Relaxed structures from a DFT study of the reaction O-H* + HfCl4 → O-HfCl3* + HCl (first ligand exchange) on GaN(0001), with OH on three in four of the top Ga atoms and H2O on the rest

They can include metastable forms and reference structures, such as a clean host or a free molecule. Learned potentials proposed many of the starting structures, and made any amorphous part.

A slab (Ga48H24N48O12), relaxed in r2SCAN+rVV10 with the first 57 atoms held:
132
Lattice="11.0056 0 0 -5.5028 9.5311 0 0 0 27.5" pbc="T T F"
H 1.828 0.011 6
H -0.904 1.588 6.001
H 1.827 3.166 6.001
H 7.331 3.188 6
H 4.599 4.765 6.001
H 7.33 6.343 6
H 1.828 6.365 6.001
H -0.904 7.942 6.001
H 1.828 9.52 6.001
N 7.339 0.003 7.021
N 4.586 1.588 6.954
N 10.085 1.588 7.021
N 1.836 3.18 7.021
N 7.339 3.174 7.02
N -0.917 4.766 6.954
N 4.582 4.765 7.021
N -3.667 6.357 7.02
N 1.836 6.351 7.021
N -0.921 7.942 7.021
N 4.586 7.943 6.954
N -3.667 9.528 7.02
Ga 3.708 0.068 7.604
Ga 0.917 1.588 7.64
Ga 6.341 1.589 7.604
Ga 3.708 3.109 7.604
Ga -1.795 3.245 7.604
Ga 0.839 4.766 7.604
Ga 6.42 4.765 7.64
Ga -1.795 6.286 7.604
Ga 3.708 6.422 7.604
Ga 0.917 7.943 7.641
Ga 6.342 7.943 7.604
Ga 3.708 9.463 7.603
N 3.668 0 9.56
N 9.171 0 9.56
N 0.917 1.589 9.56
N 6.42 1.589 9.56
N -1.834 3.177 9.56
N 3.668 3.177 9.56
N 0.917 4.766 9.56
N 6.42 4.766 9.56
N -1.834 6.354 9.56
N 3.668 6.354 9.56
N -4.586 7.943 9.56
N 0.917 7.943 9.56
Ga 1.834 0 10.198
Ga 7.337 0 10.198
Ga -0.917 1.589 10.198
Ga 4.586 1.589 10.198
Ga 1.834 3.177 10.198
Ga 7.337 3.177 10.198
Ga -0.917 4.766 10.198
Ga 4.586 4.766 10.198
Ga -3.669 6.354 10.198
Ga 1.834 6.354 10.198
Ga -0.917 7.943 10.198
Ga 4.586 7.943 10.198
N -0.913 1.602 12.133
N 1.836 3.172 12.144
N 7.335 3.163 12.143
N -0.916 4.775 12.141
N 4.587 4.769 12.142
N 7.339 6.341 12.134
N 1.828 6.356 12.142
N -0.913 7.942 12.145
N 4.585 7.955 12.136
N -3.667 9.526 12.132
N 1.824 9.527 12.149
N 4.588 1.59 12.153
Ga 9.168 0.022 12.772
Ga 0.918 1.576 12.78
Ga 6.418 1.581 12.822
Ga -1.833 3.191 12.792
Ga 3.671 3.178 12.785
Ga 0.913 4.764 12.788
Ga 6.428 4.753 12.783
Ga -1.836 6.358 12.803
Ga 3.665 6.368 12.764
Ga -4.579 7.931 12.768
Ga 0.914 7.938 12.816
Ga -1.836 9.528 12.791
N 9.179 0.041 14.706
N 0.928 1.568 14.713
N -1.833 3.204 14.725
N 6.422 4.735 14.716
N 0.921 4.752 14.736
N -1.849 6.361 14.746
N 3.676 6.387 14.709
N 6.424 7.918 14.701
N -1.846 9.53 14.725
N 6.411 1.567 14.792
N 3.672 3.198 14.752
N 0.917 7.921 14.768
Ga 1.825 3.161 15.304
Ga 4.599 4.793 15.284
Ga 4.597 7.981 15.265
Ga -0.905 1.626 15.365
Ga 4.563 1.578 15.39
Ga 7.353 3.163 15.402
Ga -0.921 4.78 15.403
Ga 1.848 6.335 15.389
Ga 7.323 6.337 15.382
Ga -0.934 7.947 15.399
Ga -3.672 9.508 15.373
Ga 1.857 9.506 15.403
O 4.236 1.659 17.21
O -0.658 1.837 17.173
O 1.918 2.853 17.225
O 7.592 3.251 17.219
O -0.752 5.106 17.201
O 4.613 5.069 17.2
O 2.197 6.106 17.186
O 6.98 6.247 17.2
O -1.01 8.172 17.217
O 4.658 8.234 17.187
O -3.969 9.385 17.194
O 2.245 9.367 17.201
H 2.765 2.306 17.396
H 3.746 5.534 17.426
H 5.433 5.631 17.395
H 3.827 8.746 17.421
H 5.51 8.753 17.386
H 1.112 2.34 17.487
H 4.286 0.765 17.585
H 9.502 2.066 17.586
H 7.471 5.491 17.558
H 1.444 5.673 17.615
H -0.977 7.307 17.649
H -3.344 8.749 17.574
H 6.881 2.821 17.708
H -1.03 4.35 17.729
H 1.566 8.876 17.679

A slab (Cl4Ga48H24HfN48O12), relaxed in r2SCAN+rVV10 with the first 57 atoms held:
137
Lattice="11.0056 0 0 -5.5028 9.5311 0 0 0 27.5" pbc="T T F"
H 1.828 0.011 6
H -0.904 1.588 6.001
H 1.827 3.166 6.001
H 7.331 3.188 6
H 4.599 4.765 6.001
H 7.33 6.343 6
H 1.828 6.365 6.001
H -0.904 7.942 6.001
H 1.828 9.52 6.001
N 7.339 0.003 7.021
N 4.586 1.588 6.954
N 10.085 1.588 7.021
N 1.836 3.18 7.021
N 7.339 3.174 7.02
N -0.917 4.766 6.954
N 4.582 4.765 7.021
N -3.667 6.357 7.02
N 1.836 6.351 7.021
N -0.921 7.942 7.021
N 4.586 7.943 6.954
N -3.667 9.528 7.02
Ga 3.708 0.068 7.604
Ga 0.917 1.588 7.64
Ga 6.341 1.589 7.604
Ga 3.708 3.109 7.604
Ga -1.795 3.245 7.604
Ga 0.839 4.766 7.604
Ga 6.42 4.765 7.64
Ga -1.795 6.286 7.604
Ga 3.708 6.422 7.604
Ga 0.917 7.943 7.641
Ga 6.342 7.943 7.604
Ga 3.708 9.463 7.603
N 3.668 0 9.56
N 9.171 0 9.56
N 0.917 1.589 9.56
N 6.42 1.589 9.56
N -1.834 3.177 9.56
N 3.668 3.177 9.56
N 0.917 4.766 9.56
N 6.42 4.766 9.56
N -1.834 6.354 9.56
N 3.668 6.354 9.56
N -4.586 7.943 9.56
N 0.917 7.943 9.56
Ga 1.834 0 10.198
Ga 7.337 0 10.198
Ga -0.917 1.589 10.198
Ga 4.586 1.589 10.198
Ga 1.834 3.177 10.198
Ga 7.337 3.177 10.198
Ga -0.917 4.766 10.198
Ga 4.586 4.766 10.198
Ga -3.669 6.354 10.198
Ga 1.834 6.354 10.198
Ga -0.917 7.943 10.198
Ga 4.586 7.943 10.198
N 1.827 0.004 12.141
N -0.908 1.589 12.14
N 4.587 1.588 12.146
N 1.841 3.165 12.136
N 7.328 3.167 12.139
N -0.922 4.772 12.139
N 4.59 4.771 12.145
N -3.663 6.347 12.142
N 1.839 6.365 12.137
N -0.926 7.945 12.14
N 4.586 7.944 12.147
N 1.83 9.53 12.14
Ga 0.925 4.761 12.745
Ga 3.66 0.005 12.799
Ga 9.166 0.005 12.78
Ga 0.921 1.587 12.806
Ga 6.414 1.578 12.814
Ga 3.676 3.177 12.791
Ga 9.166 3.176 12.765
Ga 6.428 4.759 12.792
Ga -1.833 6.362 12.807
Ga 3.672 6.358 12.788
Ga -4.578 7.938 12.785
Ga 0.902 7.949 12.789
N 3.645 0.007 14.727
N 9.173 0.014 14.726
N 3.677 3.194 14.736
N 9.169 3.175 14.697
N 6.432 4.749 14.729
N 0.936 4.762 14.663
N -4.576 7.925 14.721
N 0.893 7.944 14.718
N 0.923 1.599 14.77
N 6.413 1.563 14.77
N -1.824 6.352 14.774
N 3.673 6.364 14.764
Ga -0.913 1.607 15.325
Ga -0.881 4.748 15.289
Ga 4.602 4.76 15.344
Ga 1.806 6.351 15.296
Ga 4.604 7.961 15.31
Ga 4.561 1.584 15.413
Ga 1.844 3.205 15.362
Ga 7.342 3.159 15.373
Ga -3.657 6.341 15.395
Ga -0.931 7.968 15.426
Ga -3.665 9.52 15.408
Ga 1.831 9.505 15.402
O -0.566 4.524 17.099
O 1.66 6.289 17.147
O 9.845 1.634 17.239
O 4.392 1.766 17.208
O 7.711 3.022 17.178
O 1.86 3.512 17.187
O 4.982 4.847 17.2
O 7.037 6.26 17.205
O 4.714 8.189 17.219
O -1.093 8.354 17.196
O 2.163 9.112 17.176
O -4.076 9.486 17.206
H 8.971 2.148 17.407
H 5.82 5.435 17.404
H 5.592 8.697 17.408
H 1.845 7.176 17.517
H 3.928 8.692 17.539
H 4.379 0.891 17.625
H 2.564 2.998 17.625
H -1.383 4.609 17.628
H 6.939 2.914 17.747
H -3.356 9.113 17.732
H -3.23 6.152 17.831
H 1.449 9.277 17.804
H -0.488 2.009 17.858
H -1.028 7.636 17.851
H 4.354 4.738 17.972
Hf 0.936 4.967 18.684
Cl -1.462 5.942 19.293
Cl 3.204 4.347 19.548
Cl 0.113 2.939 19.736
Cl 1.431 6.963 19.97

A slab (Cl4Ga48H24HfN48O12), relaxed in r2SCAN+rVV10 with the first 57 atoms held:
137
Lattice="11.0056 0 0 -5.5028 9.5311 0 0 0 27.5" pbc="T T F"
H 1.828 0.011 6
H -0.904 1.588 6.001
H 1.827 3.166 6.001
H 7.331 3.188 6
H 4.599 4.765 6.001
H 7.33 6.343 6
H 1.828 6.365 6.001
H -0.904 7.942 6.001
H 1.828 9.52 6.001
N 7.339 0.003 7.021
N 4.586 1.588 6.954
N 10.085 1.588 7.021
N 1.836 3.18 7.021
N 7.339 3.174 7.02
N -0.917 4.766 6.954
N 4.582 4.765 7.021
N -3.667 6.357 7.02
N 1.836 6.351 7.021
N -0.921 7.942 7.021
N 4.586 7.943 6.954
N -3.667 9.528 7.02
Ga 3.708 0.068 7.604
Ga 0.917 1.588 7.64
Ga 6.341 1.589 7.604
Ga 3.708 3.109 7.604
Ga -1.795 3.245 7.604
Ga 0.839 4.766 7.604
Ga 6.42 4.765 7.64
Ga -1.795 6.286 7.604
Ga 3.708 6.422 7.604
Ga 0.917 7.943 7.641
Ga 6.342 7.943 7.604
Ga 3.708 9.463 7.603
N 3.668 0 9.56
N 9.171 0 9.56
N 0.917 1.589 9.56
N 6.42 1.589 9.56
N -1.834 3.177 9.56
N 3.668 3.177 9.56
N 0.917 4.766 9.56
N 6.42 4.766 9.56
N -1.834 6.354 9.56
N 3.668 6.354 9.56
N -4.586 7.943 9.56
N 0.917 7.943 9.56
Ga 1.834 0 10.198
Ga 7.337 0 10.198
Ga -0.917 1.589 10.198
Ga 4.586 1.589 10.198
Ga 1.834 3.177 10.198
Ga 7.337 3.177 10.198
Ga -0.917 4.766 10.198
Ga 4.586 4.766 10.198
Ga -3.669 6.354 10.198
Ga 1.834 6.354 10.198
Ga -0.917 7.943 10.198
Ga 4.586 7.943 10.198
N 1.827 0.004 12.138
N 7.33 0.002 12.144
N -0.908 1.591 12.141
N 4.589 1.581 12.145
N 1.84 3.169 12.137
N 7.329 3.164 12.147
N -0.927 4.773 12.137
N 4.597 4.773 12.139
N -3.665 6.349 12.145
N 1.838 6.361 12.134
N -0.92 7.943 12.14
N 4.583 7.945 12.145
Ga 0.915 4.767 12.747
Ga 9.164 0.007 12.777
Ga 0.923 1.587 12.802
Ga 6.411 1.578 12.828
Ga 3.684 3.177 12.772
Ga 9.168 3.179 12.775
Ga 6.43 4.759 12.797
Ga -1.833 6.364 12.808
Ga 3.67 6.354 12.783
Ga -4.582 7.941 12.781
Ga 0.909 7.944 12.793
Ga -1.844 9.529 12.798
N 9.171 0.018 14.719
N -1.831 3.178 14.712
N 3.693 3.194 14.704
N 6.433 4.748 14.739
N 0.914 4.77 14.667
N 0.911 7.933 14.722
N 6.417 7.936 14.716
N -1.865 9.523 14.725
N 0.932 1.603 14.769
N 6.401 1.566 14.8
N -1.831 6.359 14.771
N 3.671 6.354 14.75
Ga -0.908 1.601 15.325
Ga 1.857 3.219 15.302
Ga -0.898 4.762 15.32
Ga 4.596 4.759 15.338
Ga 1.814 6.341 15.327
Ga 4.589 7.955 15.297
Ga 4.538 1.577 15.411
Ga 7.346 3.162 15.391
Ga 7.334 6.352 15.378
Ga -0.917 7.965 15.422
Ga -3.67 9.516 15.415
Ga 1.832 9.501 15.409
O 2.03 3.584 17.103
O 9.873 1.638 17.226
O 4.122 1.73 17.178
O 7.772 3.096 17.184
O -0.635 4.684 17.169
O 4.975 4.837 17.214
O 1.747 6.147 17.165
O 7.088 6.201 17.197
O 4.595 8.125 17.215
O -0.948 8.387 17.182
O 2.19 9.167 17.181
O -4.126 9.266 17.186
H 9.034 2.171 17.442
H 5.785 5.454 17.405
H 5.441 8.66 17.419
H 2.633 2.914 17.493
H 3.765 8.618 17.479
H 4.217 0.864 17.606
H 1.787 7.003 17.626
H -1.465 4.547 17.662
H -3.745 7.02 17.682
H 1.633 0.423 17.824
H 7.052 3.128 17.823
H 1.437 9.155 17.786
H -0.406 1.835 17.903
H -0.611 7.768 17.85
H 4.312 4.836 17.952
Hf 0.952 4.716 18.681
Cl 0.947 2.138 19.259
Cl 0.699 7.039 19.589
Cl 3.165 4.71 19.703
Cl -1.054 4.434 20.021

A slab (Cl4Ga48H24HfN48O12), relaxed in r2SCAN+rVV10 with the first 57 atoms held:
137
Lattice="11.0056 0 0 -5.5028 9.5311 0 0 0 27.5" pbc="T T F"
H 1.828 0.011 6
H -0.904 1.588 6.001
H 1.827 3.166 6.001
H 7.331 3.188 6
H 4.599 4.765 6.001
H 7.33 6.343 6
H 1.828 6.365 6.001
H -0.904 7.942 6.001
H 1.828 9.52 6.001
N 7.339 0.003 7.021
N 4.586 1.588 6.954
N 10.085 1.588 7.021
N 1.836 3.18 7.021
N 7.339 3.174 7.02
N -0.917 4.766 6.954
N 4.582 4.765 7.021
N -3.667 6.357 7.02
N 1.836 6.351 7.021
N -0.921 7.942 7.021
N 4.586 7.943 6.954
N -3.667 9.528 7.02
Ga 3.708 0.068 7.604
Ga 0.917 1.588 7.64
Ga 6.341 1.589 7.604
Ga 3.708 3.109 7.604
Ga -1.795 3.245 7.604
Ga 0.839 4.766 7.604
Ga 6.42 4.765 7.64
Ga -1.795 6.286 7.604
Ga 3.708 6.422 7.604
Ga 0.917 7.943 7.641
Ga 6.342 7.943 7.604
Ga 3.708 9.463 7.603
N 3.668 0 9.56
N 9.171 0 9.56
N 0.917 1.589 9.56
N 6.42 1.589 9.56
N -1.834 3.177 9.56
N 3.668 3.177 9.56
N 0.917 4.766 9.56
N 6.42 4.766 9.56
N -1.834 6.354 9.56
N 3.668 6.354 9.56
N -4.586 7.943 9.56
N 0.917 7.943 9.56
Ga 1.834 0 10.198
Ga 7.337 0 10.198
Ga -0.917 1.589 10.198
Ga 4.586 1.589 10.198
Ga 1.834 3.177 10.198
Ga 7.337 3.177 10.198
Ga -0.917 4.766 10.198
Ga 4.586 4.766 10.198
Ga -3.669 6.354 10.198
Ga 1.834 6.354 10.198
Ga -0.917 7.943 10.198
Ga 4.586 7.943 10.198
N -0.915 1.597 12.14
N 4.591 1.591 12.142
N 1.833 3.166 12.136
N 7.332 3.172 12.147
N -0.922 4.775 12.133
N 7.337 6.338 12.142
N 1.841 6.361 12.141
N 4.589 7.943 12.15
N -0.917 7.954 12.135
N -3.676 9.528 12.141
N 1.833 9.522 12.138
N 4.59 4.768 12.15
Ga 3.663 0.009 12.788
Ga 9.169 0.008 12.776
Ga 0.915 1.582 12.796
Ga 6.424 1.574 12.802
Ga -1.836 3.189 12.781
Ga 3.668 3.173 12.781
Ga 0.915 4.765 12.754
Ga 6.423 4.756 12.813
Ga -1.831 6.371 12.79
Ga 3.673 6.357 12.792
Ga -4.575 7.927 12.79
Ga 0.908 7.942 12.801
N 3.646 0.025 14.718
N 9.182 0.021 14.715
N 6.429 1.549 14.747
N -1.829 3.205 14.724
N 3.657 3.178 14.724
N 0.918 4.765 14.675
N -1.825 6.385 14.722
N 0.904 7.928 14.738
N 6.438 7.906 14.733
N 0.914 1.583 14.751
N 6.409 4.735 14.772
N 3.679 6.365 14.773
Ga -0.915 1.616 15.33
Ga 1.819 3.196 15.333
Ga -0.9 4.801 15.318
Ga 4.57 4.754 15.342
Ga 1.811 6.34 15.337
Ga 4.609 7.97 15.301
Ga 4.584 1.577 15.369
Ga 7.346 3.143 15.39
Ga -3.64 6.321 15.416
Ga -0.934 7.977 15.416
Ga -3.666 9.513 15.386
Ga 1.845 9.493 15.409
O -1.06 8.519 17.145
O 9.827 1.688 17.216
O 4.678 1.937 17.178
O 7.627 2.933 17.199
O 1.605 3.421 17.159
O -0.777 4.969 17.173
O 1.86 6.038 17.161
O -3.297 6.173 17.197
O 4.739 8.188 17.215
O 2.267 9.141 17.161
O -4.011 9.502 17.195
O 4.636 4.476 17.261
H 8.935 2.177 17.399
H 4.61 3.466 17.431
H 5.587 8.723 17.412
H -1.648 5.298 17.504
H 3.912 8.67 17.5
H 6.873 2.529 17.648
H 4.545 1.148 17.722
H 1.714 2.601 17.674
H 7.048 5.721 17.733
H 1.982 6.869 17.655
H -3.303 9.048 17.677
H -0.698 7.952 17.849
H 1.551 8.954 17.786
H -0.516 1.91 17.939
H 3.974 4.852 17.899
Hf 0.726 4.831 18.714
Cl 0.733 7.306 19.401
Cl 0.553 2.404 19.519
Cl 2.939 4.785 19.755
Cl -1.231 4.948 20.093

A slab (Cl4Ga48H24HfN48O12), relaxed in r2SCAN+rVV10 with the first 57 atoms held:
137
Lattice="11.0056 0 0 -5.5028 9.5311 0 0 0 27.5" pbc="T T F"
H 1.828 0.011 6
H -0.904 1.588 6.001
H 1.827 3.166 6.001
H 7.331 3.188 6
H 4.599 4.765 6.001
H 7.33 6.343 6
H 1.828 6.365 6.001
H -0.904 7.942 6.001
H 1.828 9.52 6.001
N 7.339 0.003 7.021
N 4.586 1.588 6.954
N 10.085 1.588 7.021
N 1.836 3.18 7.021
N 7.339 3.174 7.02
N -0.917 4.766 6.954
N 4.582 4.765 7.021
N -3.667 6.357 7.02
N 1.836 6.351 7.021
N -0.921 7.942 7.021
N 4.586 7.942 6.954
N -3.667 9.528 7.02
Ga 3.708 0.068 7.604
Ga 0.917 1.588 7.64
Ga 6.341 1.589 7.604
Ga 3.708 3.109 7.604
Ga -1.795 3.245 7.604
Ga 0.839 4.766 7.604
Ga 6.42 4.765 7.64
Ga -1.795 6.286 7.604
Ga 3.708 6.422 7.604
Ga 0.917 7.942 7.64
Ga 6.342 7.943 7.604
Ga 3.708 9.463 7.604
N 3.668 0 9.56
N 9.171 0 9.56
N 0.917 1.588 9.56
N 6.42 1.588 9.56
N -1.834 3.177 9.56
N 3.668 3.177 9.56
N 0.917 4.766 9.56
N 6.42 4.766 9.56
N -1.834 6.354 9.56
N 3.668 6.354 9.56
N -4.586 7.943 9.56
N 0.917 7.943 9.56
Ga 1.834 0 10.198
Ga 7.337 0 10.198
Ga -0.917 1.588 10.198
Ga 4.586 1.588 10.198
Ga 1.834 3.177 10.198
Ga 7.337 3.177 10.198
Ga -0.917 4.766 10.198
Ga 4.586 4.766 10.198
Ga -3.668 6.354 10.198
Ga 1.834 6.354 10.198
Ga -0.917 7.943 10.198
Ga 4.586 7.943 10.198
N -0.908 1.599 12.126
N 1.829 3.178 12.141
N 7.329 3.159 12.133
N -0.921 4.775 12.145
N 4.587 4.769 12.132
N 7.342 6.343 12.132
N 1.825 6.36 12.148
N 4.589 7.952 12.128
N -3.654 9.527 12.142
N 4.579 1.583 12.162
N -0.907 7.949 12.152
N 1.826 9.524 12.151
Ga 9.175 0.017 12.763
Ga 0.92 1.578 12.782
Ga 6.414 1.579 12.818
Ga 3.666 3.184 12.775
Ga 9.164 3.18 12.775
Ga 0.91 4.768 12.793
Ga 6.427 4.751 12.773
Ga -1.834 6.368 12.797
Ga 3.668 6.366 12.761
Ga -4.579 7.935 12.766
Ga 0.916 7.94 12.834
Ga -1.829 9.52 12.829
N 9.197 0.033 14.687
N 0.932 1.57 14.713
N 3.657 3.211 14.726
N 9.152 3.181 14.699
N 6.424 4.733 14.697
N -1.839 6.382 14.74
N 3.682 6.381 14.694
N 6.428 7.923 14.694
N 6.402 1.565 14.782
N 0.905 4.764 14.752
N 0.925 7.932 14.805
N -1.825 9.51 14.808
Ga 1.819 3.17 15.305
Ga -0.953 4.757 15.339
Ga 4.605 4.789 15.288
Ga 7.325 6.333 15.348
Ga 4.601 7.97 15.27
Ga 7.384 0.001 15.392
Ga -0.907 1.62 15.366
Ga 4.562 1.612 15.389
Ga 7.342 3.163 15.408
Ga 1.865 6.338 15.406
Ga -3.683 9.508 15.39
Ga -0.904 7.929 15.463
O -1.135 5.115 17.129
O 2.422 9.444 17.139
O 4.188 1.943 17.157
O -0.651 1.958 17.151
O 1.838 2.948 17.224
O 7.511 3.174 17.22
O 4.712 5.082 17.182
O 2.369 6.135 17.152
O 7.004 6.277 17.16
O 4.668 8.232 17.176
O -4.011 9.45 17.198
H 2.711 2.46 17.422
H 3.861 5.575 17.418
H 5.56 5.629 17.354
H -0.94 6.635 17.375
O -0.83 7.652 17.388
H 3.818 8.746 17.393
H 5.499 8.782 17.367
H 1.042 2.411 17.482
H 9.503 2.117 17.584
H 7.61 5.642 17.572
H 6.689 2.963 17.677
H -0.837 4.44 17.747
H -3.512 8.767 17.67
H 7.279 0.044 17.844
H 4.571 1.366 17.831
H 1.691 5.965 17.82
Cl 5.788 0.485 19.308
Hf -0.725 7.861 19.599
Cl 0.454 5.811 19.67
Cl -3.041 7.729 19.753
Cl -0.448 8.128 21.907

A slab (Cl3Ga48H23HfN48O12), relaxed in r2SCAN+rVV10 with the first 57 atoms held:
135
Lattice="11.0056 0 0 -5.5028 9.5311 0 0 0 27.5" pbc="T T F"
H 1.828 0.011 6
H -0.904 1.588 6.001
H 1.827 3.166 6.001
H 7.331 3.188 6
H 4.599 4.765 6.001
H 7.33 6.343 6
H 1.828 6.365 6.001
H -0.904 7.942 6.001
H 1.828 9.52 6.001
N 7.339 0.003 7.021
N 4.586 1.588 6.954
N 10.085 1.588 7.021
N 1.836 3.18 7.021
N 7.339 3.174 7.02
N -0.917 4.766 6.954
N 4.582 4.765 7.021
N -3.667 6.357 7.02
N 1.836 6.351 7.021
N -0.921 7.942 7.021
N 4.586 7.943 6.954
N -3.667 9.528 7.02
Ga 3.708 0.068 7.604
Ga 0.917 1.588 7.64
Ga 6.341 1.589 7.604
Ga 3.708 3.109 7.604
Ga -1.795 3.245 7.604
Ga 0.839 4.766 7.604
Ga 6.42 4.765 7.64
Ga -1.795 6.286 7.604
Ga 3.708 6.422 7.604
Ga 0.917 7.943 7.641
Ga 6.342 7.943 7.604
Ga 3.708 9.463 7.603
N 3.668 0 9.56
N 9.171 0 9.56
N 0.917 1.589 9.56
N 6.42 1.589 9.56
N -1.834 3.177 9.56
N 3.668 3.177 9.56
N 0.917 4.766 9.56
N 6.42 4.766 9.56
N -1.834 6.354 9.56
N 3.668 6.354 9.56
N -4.586 7.943 9.56
N 0.917 7.943 9.56
Ga 1.834 0 10.198
Ga 7.337 0 10.198
Ga -0.917 1.589 10.198
Ga 4.586 1.589 10.198
Ga 1.834 3.177 10.198
Ga 7.337 3.177 10.198
Ga -0.917 4.766 10.198
Ga 4.586 4.766 10.198
Ga -3.669 6.354 10.198
Ga 1.834 6.354 10.198
Ga -0.917 7.943 10.198
Ga 4.586 7.943 10.198
N 1.827 -0.001 12.127
N 7.338 0 12.144
N -0.917 1.593 12.142
N 4.588 1.601 12.146
N 1.837 3.176 12.149
N 7.338 3.17 12.142
N -0.911 4.768 12.139
N 7.33 6.341 12.135
N 1.839 6.352 12.145
N -0.913 7.939 12.127
N 4.58 7.95 12.144
N 4.585 4.768 12.151
Ga 3.667 0.001 12.752
Ga 9.173 0.008 12.803
Ga 0.915 1.585 12.784
Ga 6.421 1.586 12.802
Ga -1.831 3.187 12.796
Ga 3.669 3.183 12.81
Ga 6.42 4.749 12.796
Ga 0.916 4.766 12.797
Ga -1.838 6.351 12.77
Ga 3.675 6.364 12.805
Ga 0.918 7.94 12.778
Ga 6.417 7.937 12.772
N 0.923 1.574 14.722
N -1.823 3.201 14.729
N 6.426 4.738 14.736
N -1.845 6.359 14.706
N 0.911 7.937 14.715
N 6.426 7.929 14.706
N -1.841 9.526 14.666
N 9.165 0.023 14.76
N 6.418 1.578 14.761
N 3.669 3.19 14.785
N 0.92 4.758 14.753
N 3.678 6.382 14.755
Ga 1.831 3.16 15.346
Ga 7.337 6.344 15.305
Ga -0.933 7.954 15.303
Ga -3.653 9.515 15.316
Ga 1.824 9.521 15.345
Ga -0.91 1.614 15.382
Ga 4.574 1.565 15.379
Ga 7.361 3.164 15.408
Ga -0.925 4.783 15.404
Ga 4.597 4.791 15.394
Ga 1.837 6.347 15.361
Ga 4.612 7.972 15.412
O 4.431 1.248 17.142
O -0.672 1.875 17.194
O 7.693 2.956 17.193
O 1.516 3.107 17.238
O 4.888 4.909 17.212
O -0.803 5.187 17.195
O 7.149 6.071 17.186
O 1.938 6.541 17.202
O -1.039 7.959 17.162
O 4.978 8.159 17.192
O 1.973 9.08 17.23
O -3.56 9.432 17.173
H 0.588 2.636 17.38
H 6.22 5.666 17.374
H 1.892 8.046 17.355
H -1.03 7.026 17.471
H -4.402 9.036 17.497
H 9.51 2.227 17.575
H 1.215 6.073 17.648
H -1.478 4.75 17.728
H 4.176 5.354 17.691
H 4.288 8.613 17.688
H 6.92 2.998 17.768
H 2.131 2.713 17.902
H -3.58 6.683 17.925
H 1.403 9.479 17.935
Hf 3.714 0.039 18.454
Cl -2.902 7.614 19.574
Cl 0.278 9.449 19.73
Cl 2.623 1.757 19.754

A slab (Cl3Ga48H23HfN48O12), relaxed in r2SCAN+rVV10 with the first 57 atoms held:
135
Lattice="11.0056 0 0 -5.5028 9.5311 0 0 0 27.5" pbc="T T F"
H 1.828 0.011 6
H -0.904 1.588 6.001
H 1.827 3.166 6.001
H 7.331 3.188 6
H 4.599 4.765 6.001
H 7.33 6.343 6
H 1.828 6.365 6.001
H -0.904 7.942 6.001
H 1.828 9.52 6.001
N 7.339 0.003 7.021
N 4.586 1.588 6.954
N 10.085 1.588 7.021
N 1.836 3.18 7.021
N 7.339 3.174 7.02
N -0.917 4.766 6.954
N 4.582 4.765 7.021
N -3.667 6.357 7.02
N 1.836 6.351 7.021
N -0.921 7.942 7.021
N 4.586 7.943 6.954
N -3.667 9.528 7.02
Ga 3.708 0.068 7.604
Ga 0.917 1.588 7.64
Ga 6.341 1.589 7.604
Ga 3.708 3.109 7.604
Ga -1.795 3.245 7.604
Ga 0.839 4.766 7.604
Ga 6.42 4.765 7.64
Ga -1.795 6.286 7.604
Ga 3.708 6.422 7.604
Ga 0.917 7.943 7.641
Ga 6.342 7.943 7.604
Ga 3.708 9.463 7.603
N 3.668 0 9.56
N 9.171 0 9.56
N 0.917 1.589 9.56
N 6.42 1.589 9.56
N -1.834 3.177 9.56
N 3.668 3.177 9.56
N 0.917 4.766 9.56
N 6.42 4.766 9.56
N -1.834 6.354 9.56
N 3.668 6.354 9.56
N -4.586 7.943 9.56
N 0.917 7.943 9.56
Ga 1.834 0 10.198
Ga 7.337 0 10.198
Ga -0.917 1.589 10.198
Ga 4.586 1.589 10.198
Ga 1.834 3.177 10.198
Ga 7.337 3.177 10.198
Ga -0.917 4.766 10.198
Ga 4.586 4.766 10.198
Ga -3.669 6.354 10.198
Ga 1.834 6.354 10.198
Ga -0.917 7.943 10.198
Ga 4.586 7.943 10.198
N 7.338 0.001 12.14
N -0.918 1.593 12.14
N 4.591 1.6 12.147
N 1.839 3.173 12.148
N 7.338 3.168 12.144
N -0.912 4.768 12.138
N 7.33 6.342 12.136
N 1.84 6.353 12.148
N -0.916 7.94 12.127
N 4.58 7.949 12.146
N -3.677 9.53 12.127
N 4.586 4.768 12.153
Ga 3.665 0.004 12.753
Ga 9.169 0.01 12.806
Ga 0.913 1.583 12.782
Ga 6.424 1.581 12.816
Ga -1.832 3.186 12.795
Ga 3.672 3.18 12.809
Ga 6.422 4.748 12.796
Ga 0.916 4.761 12.785
Ga -1.838 6.352 12.77
Ga 3.679 6.364 12.804
Ga 0.916 7.949 12.773
Ga 6.416 7.938 12.774
N 3.659 0 14.667
N 0.923 1.575 14.719
N -1.821 3.205 14.729
N 6.427 4.74 14.735
N 0.922 4.753 14.744
N -1.844 6.358 14.71
N 0.905 7.942 14.706
N 6.424 7.93 14.709
N 9.167 0.026 14.751
N 6.423 1.571 14.772
N 3.672 3.188 14.782
N 3.675 6.378 14.771
Ga 1.836 3.152 15.34
Ga 7.335 6.347 15.304
Ga 1.827 6.357 15.282
Ga -0.936 7.962 15.297
Ga -3.655 9.516 15.324
Ga -0.911 1.61 15.378
Ga 4.58 1.564 15.388
Ga 7.36 3.16 15.411
Ga -0.924 4.783 15.395
Ga 4.603 4.782 15.396
Ga 4.608 7.985 15.417
Ga 1.835 9.517 15.42
O 4.405 1.271 17.152
O -0.666 1.908 17.184
O 7.718 2.994 17.194
O 1.521 3.121 17.233
O 4.932 4.852 17.21
O -0.72 5.228 17.185
O 7.167 6.085 17.186
O 1.752 6.462 17.217
O -1.073 7.979 17.155
O 4.931 8.15 17.203
O 2.024 8.996 17.19
O -3.583 9.445 17.179
H 0.585 2.652 17.37
H 6.26 5.652 17.381
H 1.762 7.485 17.4
H 0.92 6.034 17.535
H -1.098 7.054 17.475
H -4.427 9.062 17.51
H 9.504 2.229 17.568
H 4.189 8.582 17.648
H 6.946 3 17.772
H -1.307 4.751 17.784
H 4.229 5.211 17.761
H 2.128 2.705 17.891
H -3.578 6.705 17.929
H 1.504 9.452 17.876
Hf 3.705 0.057 18.468
Cl -2.925 7.615 19.565
Cl 2.577 1.758 19.761
Cl 0.219 9.418 19.773
